Relaxed crystal structures

BaHgSbH (P4/nmm), relaxed in r2SCAN+rVV10:
{"group": "P4/nmm", "origin": 2, "cell": {"a": 4.759, "c": 8.676}, "sites": [["Ba", "2c", 0.25, 0.25, 0.3551], ["Hg", "2a", 0.75, 0.25, 0], ["Sb", "2c", 0.25, 0.25, 0.7984], ["H", "2b", 0.75, 0.25, 0.5]]}

BaCdSb2 (P4/nmm), relaxed in r2SCAN+rVV10:
{"group": "P4/nmm", "origin": 2, "cell": {"a": 4.547, "c": 12.283}, "sites": [["Ba", "2c", 0.25, 0.25, 0.2744], ["Cd", "2a", 0.75, 0.25, 0], ["Sb", "2c", 0.25, 0.25, 0.8501], ["Sb", "2b", 0.75, 0.25, 0.5]]}

BaPdSbF (P4/nmm), relaxed in r2SCAN+rVV10:
{"group": "P4/nmm", "origin": 2, "cell": {"a": 4.615, "c": 8.667}, "sites": [["Ba", "2c", 0.25, 0.25, 0.3461], ["Pd", "2a", 0.75, 0.25, 0], ["Sb", "2c", 0.25, 0.25, 0.8526], ["F", "2b", 0.75, 0.25, 0.5]]}

SrCuSbF (P4/nmm), relaxed in r2SCAN+rVV10:
{"group": "P4/nmm", "origin": 2, "cell": {"a": 4.03, "c": 10.012}, "sites": [["Sr", "2c", 0.25, 0.25, 0.3589], ["Cu", "2a", 0.75, 0.25, 0], ["Sb", "2c", 0.25, 0.25, 0.8346], ["F", "2b", 0.75, 0.25, 0.5]]}

SrCuSbF (P4/nmm), relaxed in PBEsol:
{"group": "P4/nmm", "origin": 2, "cell": {"a": 3.995, "c": 10.062}, "sites": [["Sr", "2c", 0.25, 0.25, 0.359], ["Cu", "2a", 0.75, 0.25, 0], ["Sb", "2c", 0.25, 0.25, 0.8342], ["F", "2b", 0.75, 0.25, 0.5]]}

CaCuSbF (P4/nmm), relaxed in r2SCAN+rVV10:
{"group": "P4/nmm", "origin": 2, "cell": {"a": 3.854, "c": 9.905}, "sites": [["Ca", "2c", 0.25, 0.25, 0.3689], ["Cu", "2a", 0.75, 0.25, 0], ["Sb", "2c", 0.25, 0.25, 0.8227], ["F", "2b", 0.75, 0.25, 0.5]]}

CaCuSbH (P4/nmm), relaxed in r2SCAN+rVV10:
{"group": "P4/nmm", "origin": 2, "cell": {"a": 3.869, "c": 9.597}, "sites": [["Ca", "2c", 0.25, 0.25, 0.3712], ["Cu", "2a", 0.75, 0.25, 0], ["Sb", "2c", 0.25, 0.25, 0.8184], ["H", "2b", 0.75, 0.25, 0.5]]}
